Relaxed point defects in HfO2 (P21/c)

Each is one defect in a periodic cell, named by the atoms that it adds and removes. Nearby atoms may have rearranged, and its site needn't be the most stable one. Unless it was free, the lattice is the bulk crystal's, which may come from another functional.

I in place of one Hf atom (Hf23IO48, charge +3), loosely relaxed in r2SCAN:
72
Lattice="5.9795 -5.1809 -5.2321 5.9795 5.1809 -5.2321 3.3849 0 10.4436" pbc="T T T"
O 8.531 0.893 -7.069
Hf 10.103 -0.302 -6.694
Hf 7.361 2.346 -6.362
O 8.947 -1.764 -5.921
O 10.844 1.272 -5.44
O 11.296 -1.289 -5.122
O 6.201 -1.179 -5.14
O 6.26 4.236 -4.93
O 8.073 1.695 -4.455
O 7.866 -3.685 -4.376
Hf 9.794 2.734 -4.192
Hf 9.805 -2.387 -4.1
Hf 12.009 0.206 -3.755
Hf 6.879 0.223 -3.699
O 8.551 -0.949 -3.402
O 5.449 -3.967 -2.92
O 10.412 1.294 -2.8
O 5.326 1.39 -2.711
O 5.748 -1.366 -2.513
O 10.919 -1.358 -2.536
O 5.942 3.947 -2.466
O 12.702 0.897 -1.893
O 7.617 -4.351 -1.847
O 2.496 0.912 -1.812
O 7.64 0.859 -1.825
Hf 9.361 -0.216 -1.552
Hf 14.414 -0.122 -1.572
Hf 4.191 -0.195 -1.536
Hf 6.442 -2.7 -1.057
Hf 6.504 2.322 -1.035
O 3.029 -1.678 -0.759
O 8.173 -1.722 -0.818
O 8.169 3.48 -0.78
O 9.997 1.257 -0.153
O 4.866 1.239 -0.088
O 5.378 -1.282 0.115
O 10.494 -1.259 0.085
O 7.207 -3.49 0.732
O 7.205 1.689 0.794
O 12.328 1.68 0.754
Hf 8.907 -2.361 1.065
Hf 8.908 2.802 1.112
Hf 6.009 0.208 1.527
Hf 11.134 0.205 1.477
I 0.959 0.126 1.743
O 7.702 -0.899 1.815
O 7.719 4.301 1.8
O 2.53 -0.887 1.87
O 12.847 -0.944 1.896
O 9.56 -3.852 2.417
O 4.406 1.303 2.51
O 9.6 1.311 2.461
O 4.842 -1.351 2.712
O 10.031 -1.331 2.695
O 10.015 3.853 2.797
O 6.766 0.922 3.374
Hf 8.463 -0.181 3.668
Hf 3.461 -0.243 3.803
Hf 5.571 -2.823 4.124
Hf 10.596 -2.805 4.057
Hf 5.601 2.393 4.123
O 7.211 -1.618 4.426
O 7.357 3.506 4.455
O 8.965 -3.721 4.889
O 4.042 1.259 5.092
O 9.146 1.369 5.08
O 4.497 -1.269 5.378
O 6.336 1.705 6.002
Hf 8.018 -2.33 6.207
Hf 7.981 2.762 6.29
Hf 5.154 0.21 6.763
O 6.84 -0.875 7.053

I in place of one Hf atom (Hf23IO48, charge +1), loosely relaxed in r2SCAN:
72
Lattice="5.9795 -5.1809 -5.2321 5.9795 5.1809 -5.2321 3.3849 0 10.4436" pbc="T T T"
O 8.459 0.846 -7.028
Hf 10.155 -0.239 -6.75
Hf 7.281 2.378 -6.333
O 8.992 -1.749 -5.997
O 10.812 1.258 -5.33
O 6.188 3.851 -5.205
O 6.215 -1.262 -5.117
O 11.325 -1.259 -5.117
O 8.013 -3.502 -4.377
O 8.023 1.742 -4.412
Hf 9.765 2.734 -4.181
Hf 9.805 -2.351 -4.133
Hf 6.854 0.213 -3.71
Hf 11.998 0.203 -3.711
O 8.58 -0.884 -3.432
O 5.27 -3.786 -2.658
O 5.295 1.348 -2.731
O 10.41 1.313 -2.745
O 5.786 -1.3 -2.502
O 10.899 -1.344 -2.516
O 5.812 3.843 -2.477
O 7.615 -4.321 -1.877
O 12.731 0.873 -1.85
O 2.477 0.873 -1.796
O 7.613 0.863 -1.815
Hf 4.193 -0.203 -1.539
Hf 9.324 -0.223 -1.542
Hf 14.457 -0.219 -1.549
Hf 6.372 -2.733 -1.062
Hf 6.45 2.353 -1.087
O 3.038 -1.724 -0.798
O 8.145 -1.746 -0.839
O 8.164 3.48 -0.829
O 4.86 1.25 -0.111
O 9.981 1.251 -0.136
O 5.348 -1.27 0.111
O 10.449 -1.265 0.102
O 7.184 -3.498 0.736
O 7.18 1.716 0.79
O 12.292 1.704 0.784
Hf 8.885 -2.38 1.062
Hf 8.904 2.799 1.074
Hf 6.005 0.222 1.517
Hf 11.117 0.206 1.513
I 1.02 0.233 1.645
O 7.695 -0.896 1.792
O 12.839 -0.887 1.819
O 2.602 -0.811 1.811
O 7.723 4.294 1.794
O 9.552 -3.852 2.445
O 4.414 1.321 2.495
O 9.542 1.324 2.473
O 4.873 -1.352 2.708
O 10.013 -1.339 2.708
O 10.045 3.841 2.683
O 6.732 0.87 3.394
Hf 8.45 -0.218 3.687
Hf 3.456 -0.245 3.764
Hf 5.582 -2.838 4.132
Hf 10.631 -2.8 4.086
Hf 5.578 2.382 4.136
O 7.252 -1.691 4.419
O 7.256 3.483 4.412
O 9.047 -3.843 4.998
O 4 1.245 5.098
O 9.108 1.234 5.091
O 4.507 -1.263 5.33
O 6.317 1.719 6.012
Hf 8.025 -2.374 6.283
Hf 8.038 2.81 6.279
Hf 5.151 0.216 6.749
O 6.856 -0.871 7.031

I in place of one Hf atom (Hf23IO48, charge -3), loosely relaxed in r2SCAN:
72
Lattice="5.9795 -5.1809 -5.2321 5.9795 5.1809 -5.2321 3.3849 0 10.4436" pbc="T T T"
O 8.447 0.825 -7.125
Hf 10.252 -0.175 -6.844
Hf 7.295 -2.767 -6.355
Hf 7.286 2.336 -6.364
O 9.026 -1.638 -6.076
O 10.843 1.24 -5.289
O 6.104 3.723 -5.311
O 6.22 -1.254 -5.147
O 11.389 -1.201 -5.112
O 8.089 1.554 -4.597
O 8.052 -3.171 -4.451
Hf 9.852 -2.249 -4.193
Hf 9.762 2.726 -4.177
Hf 6.863 0.192 -3.746
Hf 12.022 0.257 -3.676
O 8.634 -0.823 -3.415
O 8.312 3.391 -2.925
O 5.318 1.264 -2.794
O 10.426 1.35 -2.72
O 5.159 -3.725 -2.605
O 5.847 -1.319 -2.525
O 10.922 -1.268 -2.503
O 5.596 3.706 -2.453
O 2.517 0.877 -1.807
O 7.619 0.869 -1.821
O 12.704 0.868 -1.76
Hf 4.233 -0.224 -1.566
Hf 9.321 -0.205 -1.53
Hf 14.473 -0.209 -1.489
O 7.576 -4.32 -1.302
Hf 6.495 2.418 -1.153
Hf 6.386 -2.809 -1.078
O 3.087 -1.83 -0.907
O 8.145 -1.704 -0.809
O 8.094 3.533 -0.579
O 4.889 1.31 -0.174
O 9.962 1.283 -0.129
O 5.324 -1.219 0.087
O 10.444 -1.245 0.093
O 7.169 1.739 0.831
O 12.274 1.763 0.774
O 7.077 -3.282 0.99
Hf 8.869 -2.358 1.077
Hf 8.896 2.83 1.129
I 1.987 0.035 1.269
Hf 11.128 0.233 1.479
Hf 5.968 0.253 1.51
O 12.817 -0.838 1.708
O 7.726 -0.798 1.768
O 7.742 4.353 1.865
O 9.583 -3.846 2.433
O 9.522 1.336 2.489
O 4.462 1.452 2.469
O 4.881 -1.267 2.673
O 10.005 -1.328 2.69
O 10.085 3.862 2.663
O 6.724 0.88 3.416
Hf 8.433 -0.214 3.681
Hf 3.218 -0.218 3.754
Hf 5.562 -2.766 4.113
Hf 5.553 2.392 4.131
O 7.256 -1.689 4.38
O 7.192 3.51 4.405
O 9.048 -3.803 4.95
O 9.082 1.194 5.082
O 4.019 1.255 5.109
O 4.495 -1.256 5.319
O 6.318 1.731 6.019
Hf 8.102 -2.458 6.304
Hf 8.056 2.829 6.286
Hf 5.166 0.212 6.719
O 6.898 -0.869 6.992

I in place of one Hf atom (Hf23IO48, charge -2, atomic moments summing to 0.8 μB), loosely relaxed in r2SCAN:
72
Lattice="5.9795 -5.1809 -5.2321 5.9795 5.1809 -5.2321 3.3849 0 10.4436" pbc="T T T"
O 8.451 0.846 -7.114
Hf 10.236 -0.181 -6.833
Hf 7.285 -2.747 -6.354
Hf 7.28 2.332 -6.353
O 9.018 -1.652 -6.054
O 10.859 1.238 -5.303
O 6.139 3.756 -5.271
O 6.202 -1.231 -5.146
O 11.375 -1.217 -5.101
O 8.095 1.565 -4.573
O 7.972 -3.126 -4.396
Hf 9.824 -2.273 -4.177
Hf 9.773 2.714 -4.178
Hf 6.864 0.198 -3.735
Hf 12.014 0.23 -3.683
O 8.64 -0.81 -3.409
O 8.294 3.531 -2.999
O 5.316 1.269 -2.781
O 10.436 1.342 -2.724
O 5.154 -3.729 -2.603
O 5.852 -1.315 -2.514
O 10.917 -1.305 -2.5
O 5.598 3.714 -2.439
O 2.514 0.887 -1.784
O 7.634 0.902 -1.826
O 12.723 0.88 -1.793
O 7.699 -4.268 -1.587
Hf 4.238 -0.222 -1.55
Hf 9.32 -0.204 -1.528
Hf 14.474 -0.206 -1.501
Hf 6.416 -2.827 -1.119
Hf 6.483 2.422 -1.137
O 3.048 -1.768 -0.823
O 8.143 -1.689 -0.806
O 8.111 3.556 -0.608
O 4.883 1.298 -0.16
O 9.969 1.282 -0.127
O 10.449 -1.252 0.098
O 5.331 -1.242 0.096
O 7.176 1.731 0.823
O 12.285 1.744 0.772
O 7.15 -3.403 0.857
Hf 8.88 -2.361 1.069
Hf 8.895 2.826 1.127
I 1.771 0.079 1.238
Hf 5.981 0.245 1.498
Hf 11.123 0.231 1.488
O 12.804 -0.852 1.73
O 7.698 -0.852 1.787
O 7.733 4.328 1.866
O 9.585 -3.845 2.433
O 9.515 1.33 2.488
O 4.422 1.382 2.463
O 4.868 -1.287 2.681
O 10.001 -1.319 2.696
O 10.075 3.856 2.677
O 6.715 0.878 3.405
Hf 8.43 -0.212 3.69
Hf 3.338 -0.238 3.784
Hf 5.581 -2.79 4.13
Hf 5.568 2.392 4.137
O 7.247 -1.679 4.402
O 7.219 3.503 4.413
O 9.046 -3.801 4.945
O 9.087 1.222 5.084
O 4.027 1.25 5.113
O 4.508 -1.252 5.333
O 6.326 1.723 6.023
Hf 8.099 -2.451 6.31
Hf 8.052 2.832 6.305
Hf 5.177 0.215 6.747
O 6.889 -0.886 7.029

I in place of one Hf atom (Hf23IO48, atomic moments summing to 0.8 μB), loosely relaxed in r2SCAN:
72
Lattice="5.9795 -5.1809 -5.2321 5.9795 5.1809 -5.2321 3.3849 0 10.4436" pbc="T T T"
O 8.449 0.83 -7.028
Hf 10.227 -0.209 -6.8
Hf 7.302 -2.749 -6.367
Hf 7.302 2.347 -6.331
O 9.031 -1.72 -6.026
O 10.847 1.246 -5.315
O 6.144 3.818 -5.184
O 6.224 -1.261 -5.124
O 11.363 -1.241 -5.11
O 8.037 1.751 -4.412
O 8.002 -3.287 -4.345
Hf 9.812 2.736 -4.181
Hf 9.837 -2.318 -4.137
Hf 6.873 0.207 -3.712
Hf 12.002 0.224 -3.707
O 8.631 -0.824 -3.44
O 5.291 1.278 -2.74
O 10.429 1.331 -2.729
O 5.155 -3.746 -2.621
O 5.827 -1.312 -2.511
O 10.919 -1.327 -2.506
O 5.701 3.734 -2.465
O 7.68 -4.275 -1.825
O 2.496 0.876 -1.772
O 7.618 0.874 -1.815
O 12.738 0.878 -1.825
Hf 14.436 -0.231 -1.559
Hf 4.226 -0.223 -1.529
Hf 9.328 -0.21 -1.534
Hf 6.434 -2.823 -1.128
Hf 6.436 2.358 -1.095
O 3.031 -1.723 -0.79
O 8.159 -1.714 -0.827
O 8.16 3.463 -0.818
O 4.852 1.259 -0.109
O 9.978 1.264 -0.128
O 5.357 -1.26 0.102
O 10.464 -1.254 0.103
O 7.185 -3.467 0.775
O 7.171 1.723 0.816
O 12.288 1.724 0.794
Hf 8.887 -2.368 1.06
Hf 8.898 2.795 1.074
I 1.153 0.187 1.282
Hf 5.999 0.211 1.525
Hf 11.12 0.22 1.51
O 2.696 -0.859 1.835
O 7.709 -0.877 1.801
O 12.819 -0.874 1.781
O 7.735 4.314 1.793
O 9.558 -3.839 2.463
O 4.433 1.346 2.493
O 9.533 1.331 2.481
O 4.912 -1.336 2.727
O 10.024 -1.326 2.705
O 10.043 3.839 2.709
O 6.732 0.859 3.421
Hf 8.449 -0.219 3.697
Hf 3.389 -0.205 3.762
Hf 5.582 -2.805 4.142
Hf 5.573 2.378 4.14
O 7.282 -1.713 4.424
O 7.259 3.464 4.41
O 9.109 -3.889 5.03
O 9.116 1.23 5.1
O 4.007 1.259 5.118
O 4.498 -1.251 5.348
O 6.305 1.711 6.035
Hf 8.044 -2.384 6.33
Hf 8.016 2.785 6.328
Hf 5.143 0.209 6.769
O 6.858 -0.883 7.047

I in place of one Hf atom (Hf23IO48, charge +2, atomic moments summing to 0.9 μB), loosely relaxed in r2SCAN:
72
Lattice="5.9795 -5.1809 -5.2321 5.9795 5.1809 -5.2321 3.3849 0 10.4436" pbc="T T T"
O 8.494 0.872 -7.036
Hf 10.146 -0.247 -6.729
Hf 7.313 2.374 -6.335
O 9 -1.756 -5.987
O 10.827 1.274 -5.371
O 11.33 -1.259 -5.132
O 6.219 -1.24 -5.124
O 6.217 3.94 -5.128
O 7.981 -3.497 -4.361
O 8.037 1.746 -4.415
Hf 9.778 2.75 -4.182
Hf 9.816 -2.36 -4.119
Hf 6.871 0.22 -3.704
Hf 12.009 0.212 -3.727
O 8.589 -0.883 -3.435
O 10.422 1.317 -2.761
O 5.352 -3.843 -2.737
O 5.309 1.381 -2.713
O 5.775 -1.315 -2.506
O 10.921 -1.342 -2.526
O 5.876 3.9 -2.512
O 7.607 -4.336 -1.872
O 12.732 0.882 -1.855
O 2.482 0.885 -1.788
O 7.623 0.86 -1.814
Hf 14.442 -0.193 -1.568
Hf 4.2 -0.189 -1.528
Hf 9.347 -0.213 -1.547
Hf 6.411 -2.717 -1.062
Hf 6.48 2.353 -1.066
O 3.041 -1.706 -0.793
O 8.169 -1.739 -0.84
O 8.179 3.477 -0.824
O 4.868 1.256 -0.097
O 9.994 1.26 -0.139
O 5.365 -1.262 0.109
O 10.476 -1.256 0.095
O 7.197 -3.483 0.739
O 7.194 1.719 0.796
O 12.311 1.71 0.779
Hf 8.9 -2.365 1.066
Hf 8.917 2.804 1.082
Hf 6.016 0.221 1.524
Hf 11.13 0.214 1.499
I 0.977 0.222 1.652
O 7.712 -0.883 1.794
O 12.857 -0.887 1.836
O 2.591 -0.806 1.808
O 7.733 4.307 1.785
O 9.545 -3.836 2.466
O 4.422 1.328 2.509
O 9.569 1.327 2.476
O 4.865 -1.342 2.707
O 10.039 -1.327 2.706
O 10.04 3.848 2.719
O 6.746 0.877 3.402
Hf 8.468 -0.198 3.68
Hf 3.451 -0.23 3.768
Hf 5.582 -2.824 4.126
Hf 10.639 -2.788 4.089
Hf 5.588 2.385 4.133
O 7.276 -1.696 4.407
O 7.311 3.474 4.415
O 9.079 -3.874 5.043
O 4.01 1.255 5.107
O 9.125 1.276 5.095
O 4.516 -1.256 5.342
O 6.316 1.726 6.02
Hf 8.018 -2.336 6.265
Hf 8.016 2.792 6.292
Hf 5.146 0.222 6.76
O 6.859 -0.851 7.032

I in place of one Hf atom (Hf47IO96, charge -1), loosely relaxed in r2SCAN:
144
Lattice="-4.2497 10.3618 -5.2184 -4.2497 -10.3618 -5.2184 -6.8444 0 10.4574" pbc="T T T"
O -8.844 -1.507 -7.646
O -6.858 -4.325 -7.031
Hf -10.199 -0.2 -6.782
O -6.797 0.886 -6.826
Hf -8.048 -2.825 -6.305
Hf -8.034 2.323 -6.328
O -6.308 -1.76 -6.033
O -6.312 3.479 -6.017
O -4.525 -9.058 -5.436
O -4.48 -3.923 -5.345
O -9.599 1.23 -5.271
O -4.459 1.26 -5.303
O -4.476 6.387 -5.343
O -9.099 -1.264 -5.075
O -7.286 -3.477 -4.392
O -7.319 6.879 -4.416
O -7.317 1.762 -4.349
Hf -5.538 -7.594 -4.093
Hf -10.672 -2.359 -4.139
Hf -5.577 -2.383 -4.137
Hf -5.588 2.807 -4.131
Hf -5.618 7.958 -4.086
Hf -8.45 -4.982 -3.691
Hf -3.341 -4.964 -3.702
Hf -8.463 0.22 -3.688
Hf -3.363 0.221 -3.698
Hf -8.475 5.378 -3.694
Hf -3.349 5.378 -3.706
O -6.736 -6.076 -3.407
O -11.866 -0.878 -3.387
O -6.738 -0.865 -3.423
O -6.753 4.311 -3.406
O -10.019 -3.854 -2.726
O -4.918 -3.847 -2.734
O -10.032 1.327 -2.69
O -4.929 1.324 -2.722
O -4.931 6.42 -2.748
O -5.105 -8.905 -2.579
O -4.379 -6.478 -2.507
O -9.552 -1.339 -2.481
O -4.439 -1.337 -2.495
O -9.546 3.835 -2.482
O -4.433 3.821 -2.497
O -7.714 -4.333 -1.798
O -2.6 -4.297 -1.811
O -7.73 0.845 -1.774
O -12.787 0.948 -1.827
O -2.614 0.874 -1.824
O -7.722 6.047 -1.795
Hf -5.984 -5.424 -1.528
Hf -11.121 -0.221 -1.517
Hf -5.999 -0.219 -1.524
Hf -6.002 4.954 -1.528
Hf -8.876 -2.816 -1.1
Hf -3.802 -2.816 -1.092
Hf -8.897 2.355 -1.073
Hf -3.774 2.375 -1.077
Hf -8.872 7.569 -1.078
O -7.175 -6.911 -0.798
O -12.292 -1.738 -0.789
O -7.172 -1.737 -0.815
O -2.138 -1.702 -0.804
O -7.182 3.439 -0.807
O -2.069 3.461 -0.805
O -7.186 8.659 -0.78
O -10.452 -3.934 -0.118
O -5.37 -3.937 -0.12
O -10.494 1.255 -0.079
O -5.355 1.253 -0.117
O -10.454 6.445 -0.108
O -5.354 6.426 -0.116
O -9.972 -6.437 0.121
O -4.875 -6.441 0.117
O -9.967 -1.266 0.118
O -4.885 -1.259 0.117
O -9.951 3.939 0.128
O -4.87 3.918 0.114
O -8.143 -8.646 0.8
O -13.261 -3.454 0.823
O -8.155 -3.463 0.805
O -8.17 1.717 0.823
O -3.043 1.719 0.806
O -8.142 6.904 0.817
O -13.325 1.991 0.948
I -14.047 0.122 0.959
Hf -6.417 -7.575 1.086
Hf -11.483 -2.447 1.073
Hf -6.433 -2.378 1.087
Hf -6.438 2.792 1.082
Hf -11.488 2.862 1.125
Hf -9.3 -4.978 1.529
Hf -4.216 0.217 1.527
Hf -9.306 5.41 1.533
Hf -9.345 0.201 1.552
O -7.598 -6.06 1.814
O -12.575 -0.862 1.846
O -7.614 -0.874 1.803
O -2.534 -0.877 1.795
O -7.597 4.308 1.804
O -12.661 4.395 1.797
O -10.88 -3.876 2.498
O -5.781 -3.854 2.491
O -10.9 1.35 2.526
O -5.803 1.329 2.487
O -10.869 6.529 2.503
O -10.397 -6.51 2.729
O -10.386 -1.359 2.741
O -5.31 -1.347 2.726
O -5.291 3.83 2.724
O -10.39 3.856 2.744
O -10.404 9.038 2.733
O -8.571 -4.307 3.418
O -3.509 0.832 3.422
O -8.588 0.858 3.43
O -8.563 6.031 3.425
Hf -11.999 -5.406 3.719
Hf -6.848 -5.385 3.699
Hf -6.861 -0.219 3.696
Hf -6.846 4.944 3.689
Hf -11.993 4.957 3.719
Hf -12.01 -0.193 3.78
Hf -9.747 -7.922 4.1
Hf -9.756 -2.808 4.145
Hf -4.627 2.352 4.129
Hf -9.765 7.519 4.127
Hf -9.755 2.37 4.157
O -8.016 -6.878 4.428
O -8.035 -1.722 4.421
O -8.03 3.449 4.412
O -6.207 1.254 5.097
O -10.842 -6.423 5.332
O -5.728 -1.252 5.341
O -10.983 8.926 5.268
O -10.849 -1.255 5.363
O -10.826 3.899 5.355
O -9.013 -3.443 6.035
O -8.995 1.706 6.034
Hf -7.288 -2.375 6.305
Hf -7.292 2.799 6.302
Hf -5.072 0.226 6.749
O -8.48 -0.876 7.03
O -8.461 4.3 7.036
O -6.628 1.34 7.694
Hf -7.777 -0.248 8.899

I in place of one Hf atom (Hf23IO48, charge +3), loosely relaxed in HSE06:
72
Lattice="5.9795 -5.1809 -5.2321 5.9795 5.1809 -5.2321 3.3849 0 10.4436" pbc="T T T"
O 8.539 0.897 -7.078
Hf 10.095 -0.31 -6.688
Hf 7.37 2.343 -6.365
O 8.941 -1.766 -5.908
O 10.847 1.271 -5.443
O 11.285 -1.292 -5.117
O 6.193 -1.169 -5.146
O 6.26 4.273 -4.89
O 8.078 1.69 -4.465
O 7.842 -3.726 -4.374
Hf 9.792 2.733 -4.195
Hf 9.801 -2.391 -4.098
Hf 12.011 0.208 -3.754
Hf 6.882 0.223 -3.7
O 8.546 -0.96 -3.394
O 5.469 -3.987 -2.943
O 10.415 1.291 -2.805
O 5.335 1.39 -2.713
O 5.742 -1.368 -2.515
O 10.91 -1.359 -2.536
O 5.95 3.956 -2.455
O 7.614 -4.361 -1.852
O 12.703 0.909 -1.906
O 2.501 0.92 -1.822
O 7.646 0.865 -1.835
Hf 9.359 -0.218 -1.556
Hf 14.412 -0.112 -1.57
Hf 4.186 -0.199 -1.541
Hf 6.441 -2.698 -1.055
Hf 6.509 2.315 -1.03
O 8.165 -1.715 -0.81
O 8.166 3.486 -0.77
O 3.024 -1.674 -0.749
O 10.006 1.257 -0.154
O 4.873 1.237 -0.089
O 5.372 -1.287 0.112
O 10.488 -1.259 0.087
O 7.209 -3.492 0.723
O 12.334 1.675 0.74
O 7.214 1.68 0.786
Hf 8.906 -2.358 1.061
Hf 8.907 2.806 1.115
Hf 6.01 0.209 1.528
Hf 11.142 0.205 1.474
O 7.696 -0.906 1.826
I 0.96 0.113 1.771
O 7.715 4.3 1.81
O 12.844 -0.957 1.911
O 2.506 -0.891 1.879
O 9.567 -3.85 2.406
O 4.412 1.299 2.507
O 9.615 1.312 2.457
O 4.833 -1.353 2.712
O 10.023 -1.332 2.695
O 10.009 3.856 2.806
O 6.773 0.934 3.359
Hf 8.462 -0.176 3.663
Hf 3.465 -0.246 3.806
Hf 5.572 -2.823 4.125
Hf 10.591 -2.81 4.054
Hf 5.608 2.396 4.125
O 7.2 -1.601 4.434
O 7.36 3.517 4.468
O 8.957 -3.699 4.86
O 4.053 1.26 5.087
O 9.154 1.382 5.076
O 4.49 -1.267 5.381
O 6.348 1.7 5.993
Hf 8.024 -2.331 6.192
Hf 7.985 2.768 6.289
Hf 5.161 0.214 6.764
O 6.835 -0.887 7.061

I in place of one Hf atom (Hf23IO48, charge +2, atomic moments summing to 0.9 μB), loosely relaxed in HSE06:
72
Lattice="5.9795 -5.1809 -5.2321 5.9795 5.1809 -5.2321 3.3849 0 10.4436" pbc="T T T"
O 8.504 0.886 -7.048
Hf 10.137 -0.256 -6.723
Hf 7.319 2.377 -6.333
O 8.984 -1.751 -5.966
O 10.831 1.281 -5.38
O 11.313 -1.261 -5.125
O 6.21 -1.233 -5.125
O 6.223 3.964 -5.104
O 7.968 -3.549 -4.357
O 8.051 1.73 -4.43
Hf 9.778 2.749 -4.187
Hf 9.807 -2.365 -4.116
Hf 6.873 0.221 -3.701
Hf 12.012 0.212 -3.727
O 8.577 -0.9 -3.419
O 5.39 -3.859 -2.765
O 10.43 1.313 -2.768
O 5.321 1.387 -2.716
O 5.764 -1.317 -2.503
O 10.909 -1.343 -2.525
O 5.884 3.922 -2.5
O 7.605 -4.342 -1.886
O 12.738 0.895 -1.869
O 2.49 0.899 -1.804
O 7.631 0.871 -1.826
Hf 14.443 -0.184 -1.564
Hf 4.197 -0.189 -1.534
Hf 9.345 -0.214 -1.55
Hf 6.413 -2.714 -1.058
Hf 6.485 2.354 -1.063
O 3.04 -1.697 -0.781
O 8.161 -1.728 -0.827
O 8.175 3.488 -0.809
O 4.877 1.256 -0.101
O 10.002 1.26 -0.142
O 5.363 -1.268 0.109
O 10.469 -1.256 0.098
O 7.203 -3.492 0.727
O 7.202 1.709 0.783
O 12.319 1.697 0.765
Hf 8.899 -2.364 1.061
Hf 8.915 2.809 1.085
Hf 6.018 0.226 1.523
Hf 11.131 0.215 1.502
I 0.975 0.21 1.68
O 7.705 -0.893 1.806
O 2.554 -0.825 1.824
O 7.726 4.299 1.801
O 12.85 -0.904 1.857
O 9.557 -3.836 2.454
O 4.429 1.321 2.504
O 9.582 1.329 2.472
O 4.852 -1.344 2.708
O 10.027 -1.328 2.709
O 10.033 3.853 2.727
O 6.755 0.892 3.384
Hf 8.465 -0.195 3.676
Hf 3.454 -0.233 3.769
Hf 5.582 -2.827 4.127
Hf 10.627 -2.796 4.09
Hf 5.595 2.387 4.135
O 7.26 -1.675 4.419
O 7.311 3.485 4.43
O 9.073 -3.852 5.018
O 4.024 1.255 5.1
O 9.136 1.286 5.09
O 4.507 -1.255 5.345
O 6.328 1.72 6.007
Hf 8.021 -2.338 6.25
Hf 8.019 2.798 6.287
Hf 5.153 0.225 6.759
O 6.853 -0.862 7.041

I in place of one Hf atom (Hf23IO48, charge +1), loosely relaxed in HSE06:
72
Lattice="5.9795 -5.1809 -5.2321 5.9795 5.1809 -5.2321 3.3849 0 10.4436" pbc="T T T"
O 8.464 0.855 -7.04
Hf 10.151 -0.239 -6.752
Hf 7.28 2.381 -6.33
O 8.986 -1.744 -5.984
O 10.817 1.262 -5.333
O 6.177 3.851 -5.203
O 6.207 -1.264 -5.115
O 11.315 -1.258 -5.113
O 8.014 -3.52 -4.382
O 8.03 1.733 -4.421
Hf 9.765 2.733 -4.185
Hf 9.801 -2.353 -4.132
Hf 6.856 0.209 -3.708
Hf 12.002 0.206 -3.708
O 8.575 -0.894 -3.422
O 5.29 -3.792 -2.666
O 5.305 1.349 -2.736
O 10.418 1.311 -2.748
O 5.777 -1.297 -2.497
O 10.89 -1.343 -2.515
O 5.803 3.849 -2.474
O 7.617 -4.318 -1.883
O 12.738 0.883 -1.861
O 2.481 0.883 -1.805
O 7.62 0.874 -1.828
Hf 14.456 -0.221 -1.552
Hf 4.191 -0.2 -1.541
Hf 9.32 -0.224 -1.545
Hf 6.371 -2.731 -1.062
Hf 6.451 2.354 -1.089
O 3.033 -1.716 -0.788
O 8.137 -1.736 -0.828
O 8.161 3.49 -0.82
O 4.869 1.254 -0.115
O 9.989 1.252 -0.14
O 5.342 -1.271 0.111
O 10.44 -1.265 0.105
O 7.189 -3.505 0.725
O 7.187 1.709 0.78
O 12.301 1.693 0.772
Hf 8.881 -2.378 1.058
Hf 8.903 2.801 1.072
Hf 6.007 0.224 1.518
Hf 11.117 0.209 1.515
I 1.026 0.237 1.66
O 7.688 -0.904 1.803
O 12.832 -0.896 1.829
O 2.593 -0.821 1.822
O 7.716 4.284 1.805
O 9.56 -3.85 2.441
O 4.423 1.319 2.493
O 9.548 1.325 2.47
O 4.864 -1.354 2.71
O 10.005 -1.341 2.712
O 10.037 3.842 2.685
O 6.74 0.88 3.383
Hf 8.448 -0.219 3.687
Hf 3.459 -0.244 3.763
Hf 5.585 -2.84 4.133
Hf 10.628 -2.8 4.089
Hf 5.581 2.382 4.138
O 7.247 -1.684 4.429
O 7.244 3.498 4.425
O 9.055 -3.847 4.996
O 4.01 1.245 5.095
O 9.117 1.233 5.089
O 4.501 -1.263 5.332
O 6.323 1.71 6.001
Hf 8.028 -2.376 6.281
Hf 8.036 2.811 6.275
Hf 5.155 0.216 6.751
O 6.851 -0.881 7.042

I in place of one Hf atom (Hf23IO48, atomic moments summing to 0.8 μB), loosely relaxed in HSE06:
72
Lattice="5.9795 -5.1809 -5.2321 5.9795 5.1809 -5.2321 3.3849 0 10.4436" pbc="T T T"
O 8.45 0.841 -7.041
Hf 10.22 -0.209 -6.802
Hf 7.299 -2.749 -6.369
Hf 7.3 2.348 -6.328
O 9.019 -1.713 -6.005
O 10.854 1.25 -5.312
O 6.143 3.813 -5.179
O 6.219 -1.271 -5.12
O 11.357 -1.24 -5.102
O 8.023 -3.335 -4.353
O 8.047 1.738 -4.423
Hf 9.813 2.737 -4.189
Hf 9.844 -2.313 -4.136
Hf 6.874 0.205 -3.711
Hf 12.007 0.228 -3.702
O 8.621 -0.846 -3.425
O 5.3 1.273 -2.745
O 10.439 1.331 -2.733
O 5.157 -3.745 -2.615
O 5.821 -1.311 -2.509
O 10.911 -1.324 -2.5
O 5.679 3.727 -2.455
O 7.689 -4.261 -1.848
O 2.502 0.887 -1.783
O 7.627 0.887 -1.831
O 12.75 0.894 -1.837
Hf 14.438 -0.233 -1.556
Hf 4.225 -0.225 -1.532
Hf 9.325 -0.21 -1.535
Hf 6.436 -2.827 -1.13
Hf 6.436 2.358 -1.097
O 3.024 -1.713 -0.778
O 8.15 -1.701 -0.814
O 8.153 3.478 -0.812
O 4.863 1.262 -0.115
O 9.986 1.267 -0.133
O 5.349 -1.262 0.103
O 10.454 -1.253 0.108
O 7.195 -3.481 0.759
O 7.18 1.712 0.8
O 12.297 1.711 0.78
Hf 8.882 -2.366 1.056
Hf 8.895 2.799 1.07
I 1.164 0.19 1.278
Hf 6 0.214 1.525
Hf 11.118 0.223 1.512
O 7.699 -0.891 1.815
O 12.807 -0.885 1.796
O 2.672 -0.847 1.827
O 7.727 4.301 1.811
O 9.568 -3.838 2.458
O 4.445 1.348 2.488
O 9.539 1.332 2.476
O 4.892 -1.333 2.726
O 10.014 -1.327 2.71
O 10.035 3.842 2.712
O 6.741 0.873 3.407
Hf 8.446 -0.221 3.697
Hf 3.385 -0.197 3.76
Hf 5.583 -2.804 4.143
Hf 5.578 2.379 4.145
O 7.272 -1.699 4.438
O 7.251 3.481 4.428
O 9.126 -3.889 5.031
O 9.127 1.225 5.096
O 4.017 1.261 5.114
O 4.487 -1.249 5.35
O 6.314 1.699 6.023
Hf 8.043 -2.389 6.331
Hf 8.016 2.788 6.329
Hf 5.147 0.21 6.772
O 6.852 -0.897 7.062
